Relaxed crystal structures

Sn3IrPO4 (R3), relaxed in PBE:
{"group": "R3", "cell": {"a": 7.286, "c": 9.355}, "sites": [["Ir", "3a", 0, 0, 0], ["Sn", "9b", 0.351, 0.1629, 0.1491], ["P", "3a", 0, 0, 0.4758], ["O", "3a", 0, 0, 0.6448], ["O", "9b", 0.1277, -0.1039, 0.4202]]}

Sn3IrPO4 (R3), relaxed in r2SCAN+rVV10:
{"group": "R3", "cell": {"a": 7.172, "c": 9.208}, "sites": [["Ir", "3a", 0, 0, 0], ["Sn", "9b", 0.3512, 0.1624, 0.1485], ["P", "3a", 0, 0, 0.473], ["O", "3a", 0, 0, 0.6428], ["O", "9b", 0.1288, -0.1043, 0.4172]]}

CoSn3PO4 (R3m), relaxed in r2SCAN+rVV10:
{"group": "R3m", "cell": {"a": 7.047, "c": 8.899}, "sites": [["Co", "3a", 0, 0, 0], ["Sn", "9b", 0.1592, 0.8408, 0.8175], ["P", "3a", 0, 0, 0.4664], ["O", "3a", 0, 0, 0.6404], ["O", "9b", 0.1184, 0.8816, 0.4077]]}

Sn3RuMoO4 (R3m), relaxed in PBE:
{"group": "R3m", "cell": {"a": 7.552, "c": 9.545}, "sites": [["Sn", "9b", 0.1584, 0.8416, 0], ["Ru", "3a", 0, 0, 0.1842], ["Mo", "3a", 0, 0, 0.6425], ["O", "3a", 0, 0, 0.8288], ["O", "9b", 0.1292, 0.8708, 0.5846]]}

RhSn3PO4 (R3), relaxed in r2SCAN+rVV10:
{"group": "R3", "cell": {"a": 7.175, "c": 9.167}, "sites": [["Rh", "3a", 0, 0, 0], ["Sn", "9b", 0.3518, 0.1627, 0.1481], ["P", "3a", 0, 0, 0.4715], ["O", "3a", 0, 0, 0.642], ["O", "9b", 0.1288, -0.104, 0.4155]]}

Sn3IrBO3 (R3), relaxed in r2SCAN+rVV10:
{"group": "R3", "cell": {"a": 7.403, "c": 8.46}, "sites": [["Ir", "3a", 0, 0, 0], ["Sn", "9b", 0.3257, 0.124, 0.1787], ["B", "3a", 0, 0, 0.4195], ["O", "9b", 0.1568, -0.0495, 0.4078]]}

PtSn3SiO4 (R3m), relaxed in r2SCAN+rVV10:
{"group": "R3m", "cell": {"a": 7.093, "c": 9.455}, "sites": [["Pt", "3a", 0, 0, 0], ["Sn", "9b", 0.1521, 0.8479, 0.8048], ["Si", "3a", 0, 0, 0.4805], ["O", "3a", 0, 0, 0.6589], ["O", "9b", 0.126, 0.874, 0.4277]]}

Sn3OsWO4 (R3m), relaxed in r2SCAN+rVV10:
{"group": "R3m", "cell": {"a": 7.452, "c": 9.396}, "sites": [["Sn", "9b", 0.1581, 0.8419, 0], ["Os", "3a", 0, 0, 0.1856], ["W", "3a", 0, 0, 0.638], ["O", "3a", 0, 0, 0.8265], ["O", "9b", 0.1313, 0.8687, 0.5812]]}
